Relaxed structures from a DFT study of interstitial H at the antiphase boundary on (110) in InP (F-43m)

They can include metastable forms and reference structures, such as a clean host or a free molecule. Learned potentials proposed many of the starting structures, and made any amorphous part.

A guest at one site (HIn96P96, charge +1, net moment 1.4 μB), relaxed in r2SCAN:
193
Lattice="0 11.8138 0 -12.5304 0 0 0 0 33.4291" pbc="T T T"
P -8.354 4.716 1.01
P -4.177 4.713 1.001
P -0.001 4.713 1.001
P -8.354 10.62 1.002
P -4.178 10.621 1.002
P 0 10.621 1.002
In -10.442 3.24 1.072
In -6.267 3.24 1.072
In -2.089 3.238 1.075
In -10.443 9.146 1.075
In -6.266 9.146 1.075
In -2.089 9.148 1.071
In -8.354 0.286 3.077
In -4.179 0.287 3.077
In 0.001 0.287 3.077
In -8.354 6.196 3.089
In -4.176 6.195 3.075
In -0.003 6.195 3.075
P -10.442 1.761 3.171
P -6.267 1.761 3.171
P -2.089 1.759 3.176
P -10.444 7.668 3.177
P -6.265 7.668 3.177
P -2.089 7.671 3.17
P -8.355 4.731 5.183
P -4.177 4.728 5.161
P -0.002 4.728 5.161
P -12.529 10.634 5.166
P -8.355 10.634 5.168
P -4.18 10.634 5.166
In -10.442 3.263 5.254
In -6.267 3.263 5.253
In -2.089 3.257 5.264
In -10.441 9.164 5.265
In -6.268 9.164 5.265
In -2.089 9.169 5.257
In -12.522 0.161 7.337
In -8.355 0.163 7.338
In -4.187 0.161 7.337
In -4.179 6.064 7.333
In 0 6.064 7.333
P -10.44 1.704 7.352
P -6.27 1.704 7.352
P -2.09 1.69 7.368
In -8.355 6.056 7.366
P -10.439 7.597 7.374
P -6.271 7.597 7.374
P -2.09 7.597 7.35
P -10.439 2.701 9.322
P -6.271 2.701 9.322
P -2.09 2.695 9.337
P -2.09 8.606 9.315
In -4.177 4.228 9.385
In -0.003 4.228 9.385
P -10.434 8.581 9.352
P -6.276 8.581 9.352
In -12.522 10.116 9.373
In -8.355 10.127 9.384
In -4.187 10.116 9.373
In -8.355 4.25 9.47
In -10.465 1.116 11.407
In -6.246 1.116 11.407
In -2.09 1.136 11.447
In -2.09 7.076 11.445
P -4.168 5.602 11.525
P -0.011 5.602 11.525
In -10.392 6.988 11.472
In -6.319 6.989 11.472
P -8.355 11.486 11.534
P -4.164 11.464 11.523
P -0.017 11.464 11.523
P -8.355 5.469 11.696
P -10.537 2.625 13.443
P -6.174 2.625 13.442
P -2.09 2.634 13.528
P -10.459 8.557 13.506
P -6.252 8.557 13.506
P -2.09 8.567 13.533
In -4.149 4.129 13.607
In -0.032 4.129 13.607
In -8.356 10 13.623
In -4.178 10.044 13.65
In -0.002 10.044 13.649
In -8.355 3.852 13.973
H -8.354 2.672 15.524
In -2.091 1.143 15.63
In -10.353 1.245 15.603
In -6.359 1.246 15.603
In -10.46 7.117 15.628
In -6.252 7.117 15.628
In -2.09 7.077 15.629
P -4.182 5.607 15.689
P 0.001 5.607 15.689
P -8.356 5.712 15.727
P -12.491 11.549 15.699
P -8.356 11.464 15.689
P -4.221 11.549 15.699
P -10.462 2.662 17.736
P -6.248 2.663 17.737
P -2.09 2.651 17.707
In -8.356 4.11 17.723
P -10.461 8.57 17.733
P -6.25 8.57 17.733
P -2.09 8.569 17.712
In -4.171 4.128 17.787
In -0.009 4.128 17.787
In -8.356 10.015 17.789
In -4.173 10.055 17.771
In -0.008 10.055 17.772
In -10.45 1.167 19.79
In -6.261 1.167 19.79
In -2.09 1.174 19.785
In -10.436 7.061 19.787
In -6.275 7.061 19.787
In -2.09 7.083 19.783
P -8.355 5.585 19.87
P -4.174 5.607 19.888
P -0.007 5.606 19.888
P -8.356 11.512 19.882
P -4.173 11.51 19.89
P -0.008 11.51 19.89
P -10.442 2.633 21.879
P -6.268 2.633 21.879
P -2.09 2.633 21.876
P -10.443 8.537 21.872
P -6.267 8.537 21.872
P -2.09 8.539 21.877
In -8.355 4.105 21.958
In -4.179 4.097 21.965
In -0.001 4.098 21.965
In -8.355 10.005 21.961
In -4.179 10.002 21.966
In -0.001 10.003 21.966
In -10.443 1.287 24.04
In -6.267 1.287 24.04
In -2.09 1.286 24.038
In -10.442 7.195 24.037
In -6.268 7.195 24.037
In -2.09 7.192 24.039
P -8.355 5.66 24.074
P -4.179 5.66 24.073
P 0 5.66 24.073
P -8.355 11.567 24.073
P -4.179 11.566 24.074
P -0.001 11.566 24.074
In -10.443 3.131 26.082
In -6.267 3.131 26.082
In -2.09 3.13 26.079
P -8.355 4.667 26.054
P -4.178 4.666 26.052
P -0.001 4.666 26.053
In -10.444 9.037 26.08
In -6.266 9.037 26.08
In -2.09 9.037 26.08
P -8.355 10.573 26.052
P -4.178 10.573 26.053
P -0.002 10.573 26.053
In -8.355 0.323 28.151
In -4.178 0.324 28.151
In -0.001 0.324 28.151
In -8.355 6.23 28.153
In -4.178 6.23 28.15
In -0.001 6.23 28.15
P -10.443 1.79 28.254
P -6.267 1.79 28.254
P -2.09 1.79 28.253
P -10.443 7.697 28.254
P -6.266 7.697 28.254
P -2.089 7.697 28.253
P -8.355 4.727 30.243
P -4.178 4.726 30.239
P -0.001 4.726 30.239
P -8.355 10.632 30.24
P -4.178 10.633 30.24
P -0.001 10.633 30.24
In -10.442 3.253 30.338
In -6.267 3.253 30.337
In -2.089 3.252 30.338
In -10.443 9.159 30.338
In -6.266 9.159 30.338
In -2.089 9.16 30.337
In -8.354 0.289 32.339
In -4.178 0.29 32.339
In 0 0.29 32.339
In -8.354 6.197 32.344
In -4.177 6.196 32.338
In -0.001 6.196 32.338
P -10.442 1.764 32.412
P -6.267 1.764 32.412
P -2.089 1.764 32.413
P -10.443 7.671 32.414
P -6.266 7.671 32.414
P -2.089 7.671 32.411

A guest at one site (HIn96P96, charge +1), relaxed in r2SCAN:
193
Lattice="0 11.8138 0 -12.5304 0 0 0 0 33.4291" pbc="T T T"
P -12.529 4.732 0.908
In -10.426 3.277 1.048
In -2.101 3.277 1.048
P -8.349 4.759 0.987
P -4.179 4.759 0.987
P -12.529 10.669 0.992
P -8.349 10.664 0.988
P -4.179 10.663 0.988
In -6.264 3.279 1.063
In -10.439 9.196 1.056
In -6.264 9.186 1.059
In -2.088 9.196 1.056
In -12.529 6.266 2.905
In -12.529 0.338 3.06
In -8.343 0.325 3.059
In -4.183 0.325 3.059
In -8.348 6.24 3.053
In -4.18 6.24 3.052
P -10.432 1.805 3.158
P -6.263 1.812 3.173
P -2.095 1.805 3.158
P -10.442 7.71 3.162
P -6.264 7.716 3.166
P -2.085 7.709 3.161
P -12.529 4.586 4.875
P -12.529 10.689 5.145
P -8.351 10.673 5.145
P -4.175 10.673 5.145
P -8.334 4.799 5.158
P -4.193 4.799 5.158
In -10.449 9.223 5.241
In -2.078 9.223 5.241
In -10.341 3.257 5.268
In -6.264 3.3 5.268
In -2.187 3.257 5.268
In -6.263 9.203 5.26
H 0.001 5.686 5.784
In -12.529 0.178 7.333
In -8.343 0.172 7.333
In -4.185 0.172 7.333
P -10.437 1.712 7.357
P -6.264 1.726 7.355
P -2.091 1.712 7.358
In -8.341 6.097 7.356
In -4.186 6.097 7.356
P -6.263 7.646 7.364
P -10.41 7.68 7.371
P -2.117 7.68 7.371
In -12.528 6.299 7.804
P -10.412 2.68 9.352
P -6.264 2.697 9.351
P -2.115 2.681 9.352
In -8.34 4.246 9.386
In -4.187 4.246 9.386
P -10.434 8.636 9.38
P -6.264 8.61 9.363
P -2.093 8.637 9.38
In -12.529 10.176 9.397
In -8.334 10.167 9.395
In -4.193 10.167 9.395
In -12.529 4.12 9.481
In -10.434 1.121 11.471
In -6.264 1.141 11.46
In -2.094 1.121 11.471
In -10.428 7.037 11.467
In -6.264 7.037 11.456
In -2.1 7.037 11.467
P -8.349 5.564 11.563
P -4.179 5.564 11.563
P 0.001 5.572 11.576
P -12.529 11.484 11.573
P -8.344 11.481 11.571
P -4.183 11.481 11.571
P -10.44 2.629 13.544
P -6.264 2.629 13.545
P -2.088 2.629 13.544
P -10.44 8.533 13.545
P -6.264 8.529 13.541
P -2.088 8.533 13.545
In -8.349 10.003 13.649
In -4.179 10.003 13.649
In 0.001 10.003 13.65
In -8.351 4.1 13.65
In -4.177 4.1 13.65
In 0.001 4.097 13.663
In -10.44 1.146 15.643
In -6.264 1.147 15.643
In -2.088 1.146 15.643
In -10.439 7.055 15.647
In -6.264 7.054 15.644
In -2.089 7.055 15.647
P -8.352 5.582 15.716
P -4.176 5.582 15.716
P 0.001 5.585 15.721
P -8.352 11.487 15.714
P -4.176 11.487 15.714
P 0.001 11.488 15.714
P -10.441 2.627 17.724
P -6.264 2.627 17.724
P -2.088 2.627 17.724
P -10.441 8.536 17.726
P -6.264 8.534 17.725
P -2.088 8.536 17.726
In -8.353 4.099 17.808
In -4.176 4.099 17.808
In 0.001 4.098 17.81
In -8.352 10.007 17.808
In -4.177 10.007 17.808
In 0.001 10.007 17.808
In -10.441 1.142 19.801
In -6.264 1.143 19.801
In -2.088 1.142 19.801
In -10.441 7.049 19.801
In -6.264 7.049 19.801
In -2.088 7.049 19.801
P -8.353 5.577 19.896
P -4.176 5.577 19.896
P 0.001 5.578 19.896
P -8.352 11.485 19.896
P -4.176 11.485 19.896
P 0.001 11.485 19.896
P -10.441 2.616 21.871
P -6.264 2.616 21.872
P -2.088 2.616 21.871
P -10.441 8.523 21.871
P -6.264 8.522 21.871
P -2.088 8.523 21.871
In -8.353 4.079 21.988
In -4.176 4.079 21.988
In 0.001 4.078 21.986
In -8.352 9.986 21.988
In -4.177 9.986 21.988
In 0.001 9.986 21.988
In -10.441 1.285 24.047
In -6.264 1.286 24.049
In -2.088 1.285 24.047
In -10.441 7.193 24.047
In -6.264 7.192 24.048
In -2.088 7.193 24.047
P -8.353 5.658 24.069
P -4.176 5.658 24.069
P 0.001 5.659 24.063
P -8.352 11.565 24.069
P -4.176 11.565 24.069
P 0.001 11.565 24.069
In -10.441 3.142 26.074
In -6.264 3.142 26.077
In -2.088 3.142 26.074
P -8.353 4.677 26.058
P -4.176 4.677 26.058
P 0.001 4.677 26.05
In -10.44 9.049 26.075
In -6.264 9.048 26.076
In -2.088 9.049 26.075
P -8.352 10.584 26.057
P -4.177 10.584 26.057
P 0.001 10.583 26.058
In -8.351 0.35 28.135
In -4.177 0.35 28.135
In 0.001 0.349 28.136
In -8.353 6.257 28.136
In -4.175 6.256 28.136
In 0.001 6.26 28.12
P -10.44 1.811 28.253
P -6.264 1.815 28.257
P -2.088 1.811 28.253
P -10.44 7.721 28.255
P -6.264 7.719 28.255
P -2.088 7.721 28.255
P -12.529 4.753 30.204
P -8.352 4.76 30.233
P -4.175 4.76 30.233
P -12.529 10.666 30.232
P -8.35 10.666 30.23
P -4.178 10.666 30.23
In -10.438 3.285 30.321
In -6.264 3.287 30.328
In -2.089 3.285 30.321
In -10.439 9.197 30.323
In -6.264 9.192 30.324
In -2.089 9.197 30.323
In -12.529 0.329 32.32
In -8.349 0.327 32.318
In -4.179 0.327 32.318
In -12.529 6.245 32.271
In -8.352 6.238 32.318
In -4.175 6.239 32.318
P -10.438 1.797 32.399
P -6.264 1.803 32.408
P -2.09 1.797 32.399
P -10.44 7.713 32.403
P -6.264 7.71 32.405
P -2.087 7.713 32.403

A guest at one site (HIn96P96, charge +1), relaxed in r2SCAN:
193
Lattice="0 11.8138 0 -12.5304 0 0 0 0 33.4291" pbc="T T T"
In -6.254 3.294 1.048
P -12.521 4.765 0.991
P -8.346 4.762 0.987
P -4.162 4.758 0.98
In -6.257 9.204 1.048
P -12.523 10.675 0.992
P -8.348 10.676 0.991
P -4.171 10.677 0.985
In -10.434 3.289 1.053
In -2.076 3.285 1.055
In -10.436 9.201 1.061
In -2.084 9.204 1.052
In -8.329 0.357 3.049
In -4.154 6.234 3.047
In -8.351 6.253 3.047
In -0.002 6.269 3.042
In -12.529 0.337 3.063
In -4.16 0.33 3.061
P -6.245 7.697 3.13
P -10.434 1.808 3.165
P -6.243 1.815 3.152
P -2.08 1.813 3.164
P -10.436 7.729 3.167
P -2.087 7.734 3.156
P -8.342 4.794 5.142
P -4.174 4.786 5.144
P -0.032 4.813 5.133
P -8.317 10.633 5.095
P -12.515 10.683 5.149
P -4.163 10.679 5.148
In -6.259 3.323 5.214
In -2.097 3.309 5.244
In -10.462 3.4 5.163
In -6.212 9.152 5.219
In -10.438 9.2 5.273
In -2.075 9.206 5.257
H -9.588 1.107 7.22
In -0.101 0.136 7.35
In -4.14 0.18 7.336
P -6.206 1.773 7.337
In -8.348 6.098 7.334
In -4.17 6.087 7.338
In -0.006 6.1 7.334
In -7.854 11.656 7.335
P -2.104 1.753 7.357
P -10.735 1.941 7.385
P -10.438 7.631 7.358
P -6.258 7.627 7.355
P -2.09 7.638 7.354
P -10.461 2.743 9.413
P -6.268 2.695 9.355
P -2.096 2.703 9.361
In -4.182 4.244 9.378
In -8.34 4.254 9.368
In -0.038 4.281 9.4
P -10.458 8.596 9.354
P -6.235 8.569 9.365
P -2.094 8.599 9.353
In -4.173 10.146 9.381
In -0.012 10.134 9.404
In -8.348 10.052 9.503
In -10.479 1.114 11.478
In -6.261 1.126 11.455
In -2.105 1.128 11.454
In -10.444 7.025 11.464
In -6.256 7.008 11.47
In -2.103 7.04 11.459
P -8.356 5.559 11.556
P -4.172 5.55 11.564
P -0.012 5.58 11.576
P -8.368 11.491 11.578
P -4.185 11.466 11.557
P -0.024 11.463 11.568
P -10.45 2.623 13.545
P -6.271 2.619 13.538
P -2.093 2.616 13.542
P -10.449 8.528 13.541
P -6.273 8.528 13.536
P -2.101 8.528 13.544
In -8.358 4.091 13.642
In -4.179 4.088 13.649
In -0.01 4.093 13.649
In -4.186 10.002 13.646
In -8.363 9.998 13.654
In -0.011 9.993 13.654
In -10.449 1.143 15.647
In -6.27 1.144 15.642
In -2.094 1.141 15.644
In -10.448 7.048 15.643
In -2.097 7.049 15.644
In -6.272 7.051 15.64
P -8.359 5.575 15.708
P -4.185 5.576 15.712
P -0.007 5.577 15.714
P -8.359 11.485 15.715
P -4.184 11.484 15.712
P -0.005 11.482 15.715
P -10.447 2.626 17.725
P -6.27 2.625 17.723
P -2.094 2.624 17.723
P -10.446 8.53 17.723
P -6.27 8.531 17.722
P -2.094 8.531 17.724
In -8.358 4.098 17.805
In -4.182 4.097 17.807
In -0.006 4.098 17.808
In -8.359 10.003 17.808
In -4.182 10.004 17.807
In -0.005 10.002 17.809
In -10.446 1.141 19.802
In -6.269 1.141 19.801
In -2.092 1.141 19.801
In -10.445 7.047 19.802
In -6.269 7.048 19.801
In -2.092 7.048 19.802
P -8.357 5.576 19.894
P -4.18 5.576 19.895
P -0.004 5.576 19.896
P -8.357 11.483 19.895
P -4.18 11.483 19.894
P -0.004 11.483 19.896
P -10.444 2.616 21.872
P -6.267 2.616 21.87
P -2.09 2.616 21.871
P -10.444 8.523 21.871
P -6.267 8.523 21.87
P -2.09 8.523 21.871
In -8.355 4.08 21.989
In -4.179 4.079 21.989
In -0.002 4.08 21.99
In -8.356 9.986 21.989
In -4.179 9.987 21.989
In -0.002 9.986 21.99
In -10.442 1.288 24.05
In -6.265 1.288 24.049
In -2.088 1.288 24.049
In -10.442 7.195 24.05
In -6.265 7.195 24.049
In -2.088 7.195 24.05
P -8.353 5.66 24.069
P -4.176 5.66 24.069
P 0 5.66 24.07
P -8.353 11.567 24.069
P -4.177 11.567 24.069
P 0 11.567 24.07
In -10.44 3.145 26.078
In -6.264 3.145 26.076
In -2.087 3.145 26.077
P -12.529 4.68 26.059
P -8.352 4.68 26.059
P -4.175 4.68 26.058
In -10.441 9.052 26.078
In -6.263 9.052 26.076
In -2.087 9.052 26.077
P -12.529 10.587 26.06
P -8.352 10.587 26.059
P -4.175 10.588 26.059
In -12.527 0.354 28.138
In -8.35 0.354 28.138
In -4.173 0.355 28.137
In -12.527 6.262 28.138
In -8.35 6.262 28.137
In -4.173 6.261 28.136
P -10.438 1.818 28.258
P -6.262 1.818 28.256
P -2.084 1.818 28.257
P -10.438 7.725 28.258
P -6.261 7.725 28.255
P -2.085 7.725 28.256
P -12.525 4.766 30.234
P -8.349 4.766 30.233
P -4.171 4.766 30.232
P -12.524 10.671 30.234
P -8.348 10.671 30.234
P -4.171 10.672 30.233
In -10.437 3.294 30.325
In -6.26 3.295 30.323
In -2.082 3.294 30.325
In -10.436 9.199 30.328
In -6.259 9.2 30.323
In -2.083 9.2 30.325
In -12.524 0.335 32.321
In -8.347 0.337 32.319
In -4.17 0.34 32.317
In -12.522 6.243 32.322
In -8.348 6.244 32.321
In -4.168 6.246 32.319
P -10.436 1.808 32.405
P -6.26 1.81 32.401
P -2.079 1.809 32.403
P -10.435 7.719 32.411
P -6.259 7.716 32.403
P -2.08 7.718 32.405

A guest at one site (HIn96P96, charge +1), relaxed in r2SCAN:
193
Lattice="0 11.8138 0 -12.5304 0 0 0 0 33.4291" pbc="T T T"
H -12.527 5.188 0.033
P -8.352 4.768 1.004
P -4.177 4.768 1.004
P -8.347 10.671 1
P -4.183 10.671 1
P 0 10.692 1.002
In -10.347 3.188 1.125
In -2.182 3.188 1.125
In -6.265 3.285 1.087
In -10.45 9.225 1.101
In -6.265 9.186 1.085
In -2.08 9.225 1.101
P 0.001 4.545 1.304
In -8.329 0.303 3.108
In -4.2 0.304 3.108
In 0.001 0.324 3.108
In -8.347 6.238 3.095
In -4.182 6.238 3.095
P -10.42 1.765 3.228
P -6.265 1.809 3.182
P -2.109 1.766 3.228
In 0.001 6.313 3.181
P -10.425 7.734 3.181
P -6.265 7.717 3.181
P -2.104 7.734 3.18
P -8.35 4.77 5.165
P -4.179 4.77 5.165
P 0.001 4.761 5.184
P -8.34 10.66 5.181
P -4.189 10.66 5.181
P 0.001 10.666 5.174
In -10.432 3.302 5.301
In -6.264 3.299 5.287
In -2.097 3.302 5.301
In -10.436 9.213 5.301
In -6.264 9.185 5.302
In -2.093 9.212 5.301
In -8.35 0.185 7.359
In -4.179 0.185 7.359
In 0.001 0.183 7.357
P -10.441 1.72 7.37
P -6.264 1.724 7.366
P -2.088 1.72 7.37
In -8.355 6.085 7.358
In -4.173 6.084 7.358
In 0.001 6.087 7.373
P -10.442 7.624 7.368
P -6.264 7.615 7.376
P -2.087 7.623 7.368
P -10.441 2.697 9.361
P -6.264 2.701 9.357
P -2.087 2.697 9.361
In -12.529 4.229 9.396
In -8.354 4.232 9.387
In -4.174 4.231 9.387
P -10.441 8.606 9.356
P -6.264 8.606 9.359
P -2.087 8.606 9.356
In -8.352 10.141 9.385
In -4.176 10.141 9.385
In 0.001 10.14 9.385
In -10.441 1.12 11.448
In -6.264 1.123 11.445
In -2.087 1.12 11.448
In -10.441 7.03 11.446
In -6.264 7.03 11.447
In -2.088 7.03 11.446
P -8.353 5.567 11.556
P -4.176 5.567 11.556
P 0.001 5.568 11.562
P -8.352 11.472 11.557
P -4.177 11.472 11.557
P 0.001 11.471 11.557
P -10.441 2.622 13.532
P -6.264 2.623 13.53
P -2.088 2.622 13.532
P -10.441 8.53 13.531
P -6.264 8.529 13.533
P -2.088 8.53 13.531
In -8.353 4.094 13.631
In -4.176 4.094 13.631
In 0.001 4.093 13.635
In -8.352 10 13.633
In -4.176 10 13.633
In 0.001 10 13.633
In -10.441 1.145 15.626
In -6.264 1.146 15.625
In -2.088 1.145 15.626
In -10.441 7.053 15.625
In -6.264 7.052 15.626
In -2.088 7.052 15.625
P -8.353 5.58 15.702
P -4.176 5.58 15.702
P 0.001 5.581 15.703
P -8.352 11.487 15.703
P -4.176 11.487 15.703
P 0.001 11.487 15.703
P -10.441 2.628 17.713
P -6.265 2.629 17.711
P -2.088 2.628 17.713
P -10.441 8.536 17.711
P -6.265 8.535 17.713
P -2.088 8.536 17.711
In -8.353 4.101 17.789
In -4.176 4.101 17.789
In 0 4.1 17.788
In -8.353 10.008 17.789
In -4.177 10.008 17.789
In 0 10.008 17.79
In -10.441 1.145 19.783
In -6.265 1.147 19.783
In -2.089 1.145 19.783
In -10.441 7.053 19.782
In -6.265 7.052 19.784
In -2.088 7.053 19.782
P -8.353 5.582 19.883
P -4.176 5.582 19.883
P 0 5.583 19.879
P -8.353 11.489 19.883
P -4.177 11.489 19.882
P 0 11.489 19.883
P -10.441 2.621 21.859
P -6.265 2.623 21.858
P -2.089 2.621 21.859
P -10.442 8.531 21.856
P -6.265 8.529 21.859
P -2.089 8.531 21.856
In -8.354 4.086 21.969
In -4.177 4.086 21.968
In 0 4.083 21.959
In -8.352 9.993 21.968
In -4.178 9.993 21.968
In 0 9.994 21.97
In -10.441 1.29 24.03
In -6.265 1.295 24.03
In -2.089 1.29 24.03
P 0 5.667 24.041
In -10.441 7.201 24.026
In -6.265 7.202 24.032
In -2.089 7.201 24.026
P -8.354 5.668 24.056
P -4.176 5.668 24.056
P -8.352 11.572 24.057
P -4.178 11.572 24.057
P 0 11.572 24.061
P -8.354 4.691 26.047
P -4.177 4.691 26.047
P 0 4.675 26.02
P -8.354 10.597 26.049
P -4.177 10.597 26.049
In -10.434 3.145 26.06
In -2.097 3.145 26.06
In -6.266 3.156 26.055
In -10.441 9.06 26.055
In -6.266 9.061 26.061
In -2.09 9.06 26.055
P 0 10.596 26.052
In 0 6.277 28.05
In -8.35 0.372 28.116
In -4.181 0.373 28.115
In 0 0.365 28.126
In -8.352 6.273 28.116
In -4.179 6.273 28.116
P -6.265 1.837 28.242
P -10.442 7.738 28.248
P -6.265 7.737 28.247
P -2.088 7.738 28.248
P -10.444 1.833 28.255
P -2.087 1.833 28.255
P -8.343 4.776 30.218
P -4.188 4.776 30.218
P 0 4.755 30.16
P -8.326 10.704 30.225
P -4.204 10.704 30.225
P 0 10.687 30.232
In -10.412 3.298 30.33
In -6.265 3.284 30.326
In -2.119 3.298 30.33
In -6.265 9.19 30.327
In -10.409 9.255 30.289
In -2.122 9.256 30.289
In -0.001 6.612 31.849
In -8.346 0.337 32.338
In -4.185 0.337 32.337
In 0 0.341 32.331
In -8.336 6.216 32.321
In -4.195 6.216 32.321
P -10.44 1.814 32.408
P -6.265 1.821 32.416
P -2.09 1.814 32.408
P -6.266 7.716 32.416
P -10.387 7.772 32.401
P -2.145 7.773 32.401

A guest at one site (HIn96P96, charge +1), relaxed in r2SCAN:
193
Lattice="0 11.8138 0 -12.5304 0 0 0 0 33.4291" pbc="T T T"
H -11.635 4.227 0.979
P -8.306 4.793 1
P -4.184 4.788 0.998
P -0.303 4.994 0.984
P -8.352 10.666 0.997
P -4.188 10.674 0.999
P -0.003 10.652 0.999
In -9.954 2.916 1.098
In -2.177 3.226 1.078
In -6.222 3.279 1.079
In -10.438 9.189 1.076
In -6.266 9.184 1.077
In -2.107 9.197 1.079
In -8.305 0.269 3.121
In -4.179 0.323 3.089
In -0.02 0.302 3.076
In -8.356 6.242 3.121
In -4.188 6.244 3.1
P -6.262 1.81 3.181
P -2.087 1.803 3.188
In -0.027 6.325 3.171
P -10.435 7.728 3.182
P -6.272 7.72 3.18
P -2.125 7.756 3.199
P -10.425 1.744 3.251
P -12.528 4.764 5.163
P -8.338 4.768 5.176
P -4.175 4.77 5.165
P -8.342 10.653 5.198
P -4.188 10.689 5.173
P 0 10.68 5.168
In -10.425 3.324 5.312
In -6.253 3.294 5.291
In -2.092 3.302 5.29
In -10.445 9.21 5.296
In -6.253 9.193 5.297
In -2.103 9.233 5.306
In -8.349 0.192 7.368
In -4.178 0.191 7.363
In 0 0.188 7.357
P -10.442 1.725 7.368
P -6.263 1.727 7.372
P -2.087 1.725 7.366
In -8.35 6.095 7.365
In -4.169 6.088 7.358
In -0.001 6.091 7.358
P -10.442 7.627 7.366
P -6.258 7.623 7.373
P -2.087 7.634 7.365
P -10.44 2.704 9.359
P -6.263 2.708 9.361
P -2.085 2.702 9.357
In -8.352 4.238 9.392
In -4.171 4.238 9.389
In 0.001 4.237 9.389
P -10.44 8.609 9.355
P -6.26 8.61 9.358
P -2.084 8.609 9.357
In -12.527 10.144 9.385
In -8.351 10.142 9.39
In -4.172 10.145 9.387
In -10.439 1.125 11.449
In -6.262 1.127 11.449
In -2.085 1.125 11.448
In -10.44 7.034 11.449
In -6.262 7.035 11.45
In -2.085 7.034 11.449
P -12.528 5.57 11.557
P -8.351 5.572 11.56
P -4.174 5.571 11.558
P -12.527 11.475 11.556
P -8.35 11.476 11.558
P -4.174 11.476 11.557
P -10.439 2.625 13.533
P -6.263 2.626 13.534
P -2.086 2.625 13.532
P -10.439 8.533 13.533
P -6.262 8.533 13.534
P -2.086 8.533 13.533
In -12.528 4.096 13.635
In -8.351 4.097 13.635
In -4.174 4.097 13.634
In -12.528 10.003 13.635
In -8.351 10.004 13.636
In -4.174 10.004 13.635
In -10.439 1.147 15.63
In -6.262 1.148 15.629
In -2.086 1.147 15.629
In -10.439 7.054 15.629
In -6.262 7.054 15.629
In -2.086 7.054 15.629
P -12.528 5.581 15.704
P -8.351 5.582 15.705
P -4.174 5.582 15.704
P -12.528 11.488 15.705
P -8.351 11.489 15.705
P -4.174 11.489 15.705
P -10.44 2.628 17.716
P -6.263 2.629 17.715
P -2.086 2.629 17.715
P -10.44 8.536 17.715
P -6.263 8.536 17.715
P -2.086 8.536 17.715
In -12.528 4.101 17.793
In -8.352 4.101 17.793
In -4.175 4.101 17.792
In -12.528 10.008 17.793
In -8.351 10.008 17.793
In -4.175 10.008 17.792
In -10.44 1.144 19.788
In -6.263 1.145 19.787
In -2.087 1.145 19.787
In -10.44 7.051 19.787
In -6.263 7.051 19.787
In -2.086 7.051 19.786
P -12.529 5.58 19.886
P -8.352 5.58 19.886
P -4.175 5.58 19.886
P -12.529 11.487 19.887
P -8.352 11.487 19.886
P -4.175 11.487 19.885
P -10.441 2.618 21.864
P -6.264 2.619 21.862
P -2.088 2.618 21.862
P -10.441 8.526 21.862
P -6.264 8.526 21.862
P -2.088 8.526 21.861
In -8.353 4.082 21.973
In -4.176 4.083 21.973
In 0.001 4.082 21.972
In -8.353 9.989 21.973
In -4.176 9.989 21.972
In 0.001 9.989 21.974
In -10.441 1.286 24.036
In -6.265 1.288 24.034
In -2.088 1.287 24.034
In -10.442 7.196 24.033
In -6.265 7.196 24.034
In -2.088 7.196 24.033
P -8.354 5.662 24.059
P -4.176 5.661 24.06
P 0 5.661 24.059
P -8.353 11.567 24.06
P -4.177 11.568 24.06
P 0 11.567 24.063
P -8.356 4.681 26.047
P -4.176 4.68 26.049
P -0.002 4.679 26.047
P -4.177 10.589 26.05
In -10.443 3.143 26.065
In -6.267 3.148 26.06
In -2.09 3.142 26.063
In -10.444 9.052 26.063
In -6.265 9.053 26.062
In -2.09 9.051 26.062
P -8.355 10.588 26.05
P -0.001 10.588 26.054
In -8.354 0.359 28.119
In -4.184 0.362 28.118
In -0.004 0.357 28.127
In -8.353 6.266 28.115
In -4.174 6.258 28.122
In -0.002 6.263 28.113
P -6.27 1.825 28.246
P -10.444 7.725 28.249
P -6.261 7.721 28.245
P -10.446 1.821 28.255
P -2.092 1.821 28.251
P -2.09 7.728 28.25
P -8.341 4.766 30.217
P -4.179 4.766 30.227
P -0.005 4.766 30.221
P -8.348 10.655 30.205
P -4.196 10.687 30.22
P -0.002 10.676 30.229
In -10.431 3.316 30.306
In -6.258 3.282 30.322
In -2.096 3.291 30.32
In -10.445 9.199 30.315
In -6.261 9.183 30.317
In -2.109 9.226 30.3
In -0.04 6.337 32.225
In -8.316 0.284 32.297
In -4.182 0.323 32.325
In -0.02 0.303 32.339
In -8.363 6.24 32.292
In -4.192 6.243 32.311
P -10.43 1.764 32.358
P -6.264 1.81 32.412
P -2.089 1.803 32.4
P -10.442 7.723 32.407
P -6.279 7.715 32.411
P -2.135 7.763 32.388
